Relaxed structures: Pnma Pt2Ge3(100) on Pm-3m PrCd(110)

5 cells of Pt2Ge3(100) on 5 of PrCd(110), with [02-1] along [1-1-2]; the film is strained by +2.4% and −4.0% in the plane and +1.1% along its normal. The learned potential PET-MAD placed the film on the substrate, for up to three pairs of terminations. DFT then relaxed up to 6 Å on each side of the interface, with the rest of the substrate held and the rest of the film rigid, and the same atoms of each slab alone.

The interface (25 Cd, 60 Ge, 25 Pr and 40 Pt atoms), relaxed in r2SCAN+rVV10:
150
Lattice="-7.6992 5.4442 0 -3.8496 -10.8883 0 0 0 43.2" pbc="T T F"
Pr -7.699 -5.446 7.279
Pr -3.849 -5.446 7.279
Pr -7.699 -0.002 7.279
Pr -3.849 -0.002 7.279
Pr 0 -0.002 7.279
Cd -5.771 -8.165 7.537
Cd -9.621 -2.721 7.537
Cd -5.771 -2.72 7.537
Cd -1.921 -2.72 7.537
Cd -5.771 2.724 7.537
Cd -9.618 -5.441 9.95
Cd -5.769 -5.441 9.95
Cd -9.618 0.003 9.95
Cd -5.769 0.003 9.95
Cd -1.919 0.003 9.95
Pr -3.854 -8.168 10.229
Pr -7.703 -2.724 10.229
Pr -3.854 -2.724 10.229
Pr -7.703 2.72 10.229
Pr -3.854 2.72 10.229
Cd -5.774 -8.166 12.924
Pr -7.699 -5.444 12.924
Pr -3.85 -5.444 12.924
Cd -9.624 -2.722 12.924
Cd -5.774 -2.722 12.924
Cd -1.925 -2.722 12.924
Pr -7.699 0 12.924
Pr -3.85 0 12.924
Pr 0 0 12.924
Cd -5.774 2.722 12.924
Pr -3.947 2.704 15.417
Pr -7.571 -2.656 15.463
Pr -3.657 -8.025 15.591
Pr -7.794 2.866 15.64
Cd -1.837 0.209 15.72
Cd -9.538 -5.362 15.845
Cd -5.865 -5.506 15.927
Pr -3.844 -2.781 15.869
Cd -6.057 0.109 16.106
Cd -9.288 0.055 16.322
Cd -5.901 -8.085 17.784
Cd -9.246 -2.449 18.06
Cd -5.735 2.632 18.079
Cd -6.121 -2.619 18.295
Cd -1.728 -2.855 18.404
Pr -3.768 -0.169 18.413
Pr -3.925 -10.732 18.736
Pr -7.77 -5.331 18.844
Pr -3.82 -5.586 19.014
Pr -7.455 0.167 19.689
Pt -4.064 -2.607 20.087
Pt -5.781 -7.385 20.29
Pt -10.512 -3.159 20.326
Pt -5.964 3.958 20.42
Pt -4.864 1.345 20.576
Ge -8.111 -2.988 20.893
Ge -2.396 1.077 20.868
Ge -1.963 -2.127 21.266
Ge -2.073 -5.568 21.511
Ge -7.642 -6.555 21.616
Ge -5.255 -0.948 21.654
Ge -10.828 -5.149 21.823
Ge -4.812 -4.206 21.791
Ge -4.011 -7.375 22.022
Ge -6.471 2.329 22.125
Pt -7.711 -1.256 22.636
Pt -7.089 -4.428 22.752
Pt -1.563 -0.144 22.832
Pt -8.642 1.671 22.869
Pt -6.26 -8.109 22.988
Ge -9.352 -4.955 23.809
Ge -3.296 -3.949 23.809
Ge -3.904 -0.644 23.753
Ge -10.055 -1.708 23.887
Ge -4.773 2.566 23.896
Ge -5.806 -6.04 24.404
Ge -6.513 -2.737 24.446
Ge -8.091 3.686 24.413
Ge -7.254 0.381 24.537
Ge -4.906 -9.382 24.609
Pt -4.295 -2.395 25.544
Pt -5.858 4.14 25.542
Pt -3.557 -5.676 25.585
Pt -10.388 -3.543 25.597
Pt -5.021 0.761 25.569
Pt -6.848 -8.028 25.779
Pt -7.618 -4.761 25.779
Pt -1.458 -3.672 25.779
Pt -8.387 -1.495 25.779
Pt -2.228 -0.406 25.779
Ge -4.609 -7.656 26.833
Ge -5.379 -4.39 26.833
Ge -6.149 -1.123 26.833
Ge -6.919 2.143 26.833
Ge -7.689 5.41 26.833
Ge -7.92 -6.522 27.533
Ge -8.689 -3.255 27.533
Ge -2.53 -2.166 27.533
Ge -9.459 0.011 27.533
Ge -3.3 1.1 27.533
Pt -3.324 -9.107 28.488
Pt -4.093 -5.841 28.488
Pt -4.863 -2.575 28.488
Pt -5.633 0.692 28.488
Pt -6.403 3.958 28.488
Ge -5.594 -9.497 29.473
Ge -6.364 -6.231 29.473
Ge -7.134 -2.964 29.473
Ge -0.975 -1.875 29.473
Ge -7.904 0.302 29.473
Ge -2.897 -7.322 30.137
Ge -9.827 -5.144 30.137
Ge -3.667 -4.055 30.137
Ge -4.437 -0.789 30.137
Ge -5.207 2.478 30.137
Pt -6.79 -8.027 31.099
Pt -7.56 -4.761 31.099
Pt -1.401 -3.672 31.099
Pt -8.33 -1.494 31.099
Pt -2.171 -0.405 31.099
Ge -4.453 -7.624 32.083
Ge -11.383 -5.446 32.083
Ge -5.223 -4.358 32.083
Ge -5.993 -1.091 32.083
Ge -6.763 2.175 32.083
Ge -8.07 -6.581 32.814
Ge -8.84 -3.315 32.814
Ge -2.681 -2.226 32.814
Ge -9.61 -0.048 32.814
Ge -3.451 1.04 32.814
Pt -3.36 -9.119 33.87
Pt -4.13 -5.852 33.87
Pt -4.899 -2.586 33.87
Pt -5.669 0.681 33.87
Pt -6.439 3.947 33.87
Pt -6.162 -7.891 33.975
Pt -6.932 -4.625 33.975
Pt -7.702 -1.359 33.975
Pt -1.543 -0.27 33.975
Pt -8.472 1.908 33.975
Ge -9.241 -5.004 35.148
Ge -3.081 -3.915 35.148
Ge -10.011 -1.738 35.148
Ge -3.851 -0.649 35.148
Ge -4.621 2.618 35.148
Ge -5.096 -9.354 35.766
Ge -5.866 -6.088 35.766
Ge -6.636 -2.821 35.766
Ge -7.405 0.445 35.766
Ge -8.175 3.712 35.766

The strained slab of Pnma Pt2Ge3(100) alone (60 Ge and 40 Pt atoms), relaxed in r2SCAN+rVV10:
100
Lattice="-7.6992 5.4442 0 -3.8496 -10.8883 0 0 0 28.8" pbc="T T F"
Pt -10.395 -3.387 6.748
Pt -9.584 -6.644 6.788
Pt -3.443 -5.571 6.79
Pt -4.232 -2.288 6.762
Pt -5.028 0.975 6.767
Ge -8.129 -3.09 7.382
Ge -1.974 -1.987 7.428
Ge -2.752 1.248 7.397
Ge -7.334 -6.361 7.506
Ge -8.893 0.164 7.499
Ge -10.938 -5.225 8.149
Ge -4.002 -7.423 8.16
Ge -4.773 -4.135 8.154
Ge -5.55 -0.877 8.157
Ge -6.313 2.407 8.173
Pt -6.212 -7.898 9.163
Pt -7.011 -4.487 9.158
Pt -7.756 -1.355 9.166
Pt -1.62 -0.176 9.155
Pt -8.546 2.018 9.159
Ge -9.331 -4.914 10.066
Ge -3.169 -3.83 10.07
Ge -10.099 -1.663 10.072
Ge -3.943 -0.561 10.069
Ge -4.702 2.692 10.077
Ge -4.911 -9.262 10.836
Ge -5.709 -5.992 10.772
Ge -6.45 -2.718 10.845
Ge -7.246 0.539 10.787
Ge -8.006 3.825 10.814
Pt -3.47 -5.595 11.847
Pt -9.621 -6.674 11.851
Pt -10.383 -3.414 11.861
Pt -4.222 -2.32 11.857
Pt -5.008 0.938 11.855
Pt -6.806 -7.918 12.071
Pt -7.575 -4.651 12.071
Pt -1.416 -3.562 12.071
Pt -8.345 -1.385 12.071
Pt -2.186 -0.296 12.071
Ge -4.567 -7.546 13.125
Ge -11.496 -5.368 13.125
Ge -5.337 -4.28 13.125
Ge -6.107 -1.013 13.125
Ge -6.877 2.253 13.125
Ge -7.877 -6.412 13.825
Ge -8.647 -3.145 13.825
Ge -2.488 -2.056 13.825
Ge -9.417 0.121 13.825
Ge -3.258 1.21 13.825
Pt -3.281 -8.997 14.78
Pt -4.051 -5.731 14.78
Pt -4.821 -2.464 14.78
Pt -5.591 0.802 14.78
Pt -6.361 4.069 14.78
Ge -5.552 -9.387 15.764
Ge -6.322 -6.121 15.764
Ge -7.092 -2.854 15.764
Ge -0.933 -1.765 15.764
Ge -7.862 0.412 15.764
Ge -2.855 -7.212 16.428
Ge -9.785 -5.034 16.428
Ge -3.625 -3.945 16.428
Ge -4.395 -0.679 16.428
Ge -5.165 2.588 16.428
Pt -6.748 -7.917 17.391
Pt -7.518 -4.651 17.391
Pt -1.359 -3.562 17.391
Pt -8.288 -1.384 17.391
Pt -2.129 -0.295 17.391
Ge -4.411 -7.514 18.374
Ge -11.341 -5.336 18.374
Ge -5.181 -4.248 18.374
Ge -5.951 -0.981 18.374
Ge -6.721 2.286 18.374
Ge -8.028 -6.471 19.106
Ge -8.798 -3.205 19.106
Ge -2.639 -2.116 19.106
Ge -9.568 0.062 19.106
Ge -3.409 1.15 19.106
Pt -3.317 -9.009 20.162
Pt -4.088 -5.742 20.162
Pt -4.857 -2.476 20.162
Pt -5.627 0.791 20.162
Pt -6.397 4.057 20.162
Pt -6.12 -7.781 20.266
Pt -6.89 -4.515 20.266
Pt -7.66 -1.248 20.266
Pt -1.501 -0.16 20.266
Pt -8.43 2.018 20.266
Ge -9.199 -4.894 21.44
Ge -3.039 -3.805 21.44
Ge -9.969 -1.628 21.44
Ge -3.809 -0.539 21.44
Ge -4.579 2.728 21.44
Ge -5.053 -9.244 22.058
Ge -5.824 -5.978 22.058
Ge -6.593 -2.711 22.058
Ge -7.363 0.555 22.058
Ge -8.133 3.822 22.058

The interface (25 Cd, 60 Ge, 25 Pr and 40 Pt atoms), relaxed in r2SCAN+rVV10:
150
Lattice="-7.6992 5.4442 0 -3.8496 -10.8883 0 0 0 43.2" pbc="T T F"
Pr -7.699 -5.446 7.293
Pr -3.849 -5.446 7.293
Pr -7.699 -0.002 7.293
Pr -3.849 -0.002 7.293
Pr 0 -0.002 7.293
Cd -5.771 -8.165 7.551
Cd -9.621 -2.721 7.551
Cd -5.771 -2.72 7.551
Cd -1.921 -2.72 7.551
Cd -5.771 2.724 7.551
Cd -9.618 -5.441 9.963
Cd -5.769 -5.441 9.963
Cd -9.618 0.003 9.963
Cd -5.769 0.003 9.963
Cd -1.919 0.003 9.963
Pr -3.854 -8.168 10.243
Pr -7.703 -2.724 10.243
Pr -3.854 -2.724 10.243
Pr -7.703 2.72 10.243
Pr -3.854 2.72 10.243
Cd -5.774 -8.166 12.938
Pr -7.699 -5.444 12.938
Pr -3.85 -5.444 12.938
Cd -9.624 -2.722 12.938
Cd -5.774 -2.722 12.938
Cd -1.925 -2.722 12.938
Pr -7.699 0 12.938
Pr -3.85 0 12.938
Pr 0 0 12.938
Cd -5.774 2.722 12.938
Pr -3.838 -8.254 15.507
Pr -7.579 -8.237 15.585
Pr -7.764 -2.653 15.598
Pr -3.828 -2.588 15.598
Pr -7.814 2.561 15.554
Cd -9.841 -5.606 15.841
Cd -5.464 -5.413 15.753
Cd -5.786 0.043 15.869
Cd -2.277 -5.428 16.225
Cd -1.654 -0.077 16.235
Cd -5.953 2.793 17.953
Cd -5.727 -2.708 18.129
Cd -5.405 -8.19 18.249
Pr -7.549 -5.464 18.183
Cd -9.802 -2.688 18.217
Cd -1.979 -2.735 18.227
Pr -3.973 0.162 18.694
Pr -7.741 0.014 18.759
Pr -7.79 4.981 19.682
Pr -3.932 -5.114 19.798
Ge -8.758 -7.076 20.249
Ge -9.145 -4.315 20.323
Ge -3.731 -8.275 20.686
Ge -6.3 -7.004 20.661
Ge -5.108 -1.833 20.659
Ge -6.009 1.515 20.693
Ge -6.753 -3.874 20.806
Ge -1.831 -2.896 21.098
Ge -8.967 -0.719 21.262
Ge -2.549 0.439 21.321
Pt -10.334 -4.532 22.419
Pt -4.029 -3.331 22.36
Pt -7 -1.931 22.447
Pt -4.839 0.018 22.355
Pt -5.882 3.384 22.418
Pt -3.37 -6.599 22.468
Pt -7.775 1.186 22.466
Pt -5.496 -8.499 22.568
Pt -6.002 -5.431 22.598
Pt -0.891 -1.018 22.591
Ge -8.33 -5.693 23.463
Ge -9.178 -2.533 23.483
Ge -3.897 2.039 23.497
Ge -2.245 -4.641 23.601
Ge -3.068 -1.358 23.617
Ge -5.915 -3.537 24.227
Ge -4.394 -10.094 24.29
Ge -6.666 -0.273 24.284
Ge -7.471 2.953 24.321
Ge -5.088 -6.865 24.436
Pt -9.725 -4.288 25.238
Pt -4.361 0.121 25.234
Pt -5.128 3.401 25.244
Pt -2.78 -6.459 25.271
Pt -3.595 -3.179 25.26
Ge -6.712 -7.147 26.222
Ge -7.482 -3.881 26.222
Ge -1.322 -2.792 26.222
Ge -8.252 -0.614 26.222
Ge -2.092 0.475 26.222
Ge -3.249 -8.232 26.886
Ge -10.178 -6.055 26.886
Ge -4.019 -4.966 26.886
Ge -4.789 -1.699 26.886
Ge -5.559 1.567 26.886
Pt -5.516 -8.635 27.869
Pt -6.286 -5.368 27.869
Pt -7.056 -2.102 27.869
Pt -0.897 -1.013 27.869
Pt -7.826 1.165 27.869
Ge -8.62 -5.776 28.828
Ge -2.46 -4.687 28.828
Ge -9.39 -2.51 28.828
Ge -3.23 -1.421 28.828
Ge -4 1.846 28.828
Ge -4.229 -10.084 29.527
Ge -4.999 -6.818 29.527
Ge -5.769 -3.551 29.527
Ge -6.539 -0.285 29.527
Ge -7.309 2.982 29.527
Pt -2.76 -6.45 30.579
Pt -9.69 -4.272 30.579
Pt -3.53 -3.183 30.579
Pt -4.3 0.083 30.579
Pt -5.07 3.35 30.579
Pt -6.108 -8.75 30.802
Pt -6.878 -5.484 30.802
Pt -7.648 -2.217 30.802
Pt -1.488 -1.128 30.802
Pt -8.418 1.049 30.802
Ge -3.86 -8.382 31.844
Ge -4.63 -5.115 31.844
Ge -5.4 -1.849 31.844
Ge -6.17 1.418 31.844
Ge -6.94 4.684 31.844
Ge -7.187 -7.263 32.553
Ge -7.957 -3.996 32.553
Ge -1.798 -2.908 32.553
Ge -8.727 -0.73 32.553
Ge -2.568 0.359 32.553
Pt -3.359 -6.551 33.519
Pt -10.289 -4.373 33.519
Pt -4.129 -3.284 33.519
Pt -4.899 -0.018 33.519
Pt -5.669 3.249 33.519
Ge -5.613 -6.978 34.474
Ge -6.383 -3.711 34.474
Ge -7.153 -0.445 34.474
Ge -0.993 0.644 34.474
Ge -7.923 2.822 34.474
Ge -9.205 -5.838 35.252
Ge -3.046 -4.749 35.252
Ge -9.975 -2.571 35.252
Ge -3.815 -1.482 35.252
Ge -4.585 1.784 35.252
Pt -6.148 -8.816 35.864
Pt -6.918 -5.549 35.864
Pt -7.688 -2.283 35.864
Pt -1.529 -1.194 35.864
Pt -8.458 0.984 35.864

The strained slab of Pnma Pt2Ge3(100) alone (60 Ge and 40 Pt atoms), relaxed in r2SCAN+rVV10:
100
Lattice="-7.6992 5.4442 0 -3.8496 -10.8883 0 0 0 28.8" pbc="T T F"
Ge -3.702 -8.363 6.731
Ge -4.472 -5.096 6.731
Ge -5.242 -1.83 6.731
Ge -6.012 1.437 6.731
Ge -6.782 4.703 6.731
Ge -7.261 -7.275 7.496
Ge -8.03 -4.008 7.496
Ge -1.871 -2.919 7.496
Ge -8.8 -0.742 7.496
Ge -2.641 0.347 7.496
Pt -3.439 -6.573 8.523
Pt -10.369 -4.395 8.523
Pt -4.209 -3.306 8.523
Pt -4.979 -0.04 8.523
Pt -5.749 3.227 8.523
Pt -5.432 -8.602 8.671
Pt -6.202 -5.335 8.671
Pt -6.972 -2.069 8.671
Pt -0.813 -0.98 8.671
Pt -7.742 1.198 8.671
Ge -8.451 -5.711 9.757
Ge -2.292 -4.622 9.757
Ge -9.221 -2.444 9.757
Ge -3.062 -1.355 9.757
Ge -3.832 1.911 9.757
Ge -4.332 -10.086 10.473
Ge -5.102 -6.82 10.473
Ge -5.872 -3.553 10.473
Ge -6.642 -0.287 10.473
Ge -7.412 2.98 10.473
Pt -2.798 -6.437 11.435
Pt -9.727 -4.259 11.435
Pt -3.568 -3.17 11.435
Pt -4.338 0.096 11.435
Pt -5.107 3.363 11.435
Ge -6.705 -7.154 12.394
Ge -7.476 -3.887 12.394
Ge -1.316 -2.798 12.394
Ge -8.245 -0.621 12.394
Ge -2.086 0.468 12.394
Ge -3.243 -8.239 13.058
Ge -10.172 -6.061 13.058
Ge -4.013 -4.972 13.058
Ge -4.782 -1.706 13.058
Ge -5.552 1.561 13.058
Pt -5.51 -8.641 14.041
Pt -6.28 -5.375 14.041
Pt -7.05 -2.108 14.041
Pt -0.89 -1.02 14.041
Pt -7.82 1.158 14.041
Ge -8.614 -5.783 15
Ge -2.454 -4.694 15
Ge -9.383 -2.516 15
Ge -3.224 -1.427 15
Ge -3.994 1.839 15
Ge -4.223 -10.091 15.699
Ge -4.992 -6.824 15.699
Ge -5.762 -3.558 15.699
Ge -6.532 -0.291 15.699
Ge -7.302 2.975 15.699
Pt -2.754 -6.456 16.751
Pt -9.683 -4.279 16.751
Pt -3.524 -3.19 16.751
Pt -4.294 0.077 16.751
Pt -5.064 3.343 16.751
Pt -6.102 -8.757 16.974
Pt -6.872 -5.49 16.974
Pt -7.642 -2.224 16.974
Pt -1.482 -1.135 16.974
Pt -8.412 1.043 16.974
Ge -3.854 -8.388 18.016
Ge -4.624 -5.122 18.016
Ge -5.394 -1.855 18.016
Ge -6.164 1.411 18.016
Ge -6.934 4.678 18.016
Ge -7.181 -7.269 18.725
Ge -7.951 -4.003 18.725
Ge -1.792 -2.914 18.725
Ge -8.721 -0.736 18.725
Ge -2.561 0.352 18.725
Pt -3.353 -6.557 19.691
Pt -10.282 -4.38 19.691
Pt -4.123 -3.291 19.691
Pt -4.893 -0.024 19.691
Pt -5.663 3.242 19.691
Ge -5.607 -6.984 20.646
Ge -6.377 -3.718 20.646
Ge -7.146 -0.451 20.646
Ge -0.987 0.637 20.646
Ge -7.916 2.815 20.646
Ge -9.199 -5.844 21.424
Ge -3.039 -4.755 21.424
Ge -9.969 -2.578 21.424
Ge -3.809 -1.489 21.424
Ge -4.579 1.778 21.424
Pt -6.142 -8.822 22.037
Pt -6.912 -5.556 22.037
Pt -7.682 -2.29 22.037
Pt -1.522 -1.201 22.037
Pt -8.452 0.977 22.037
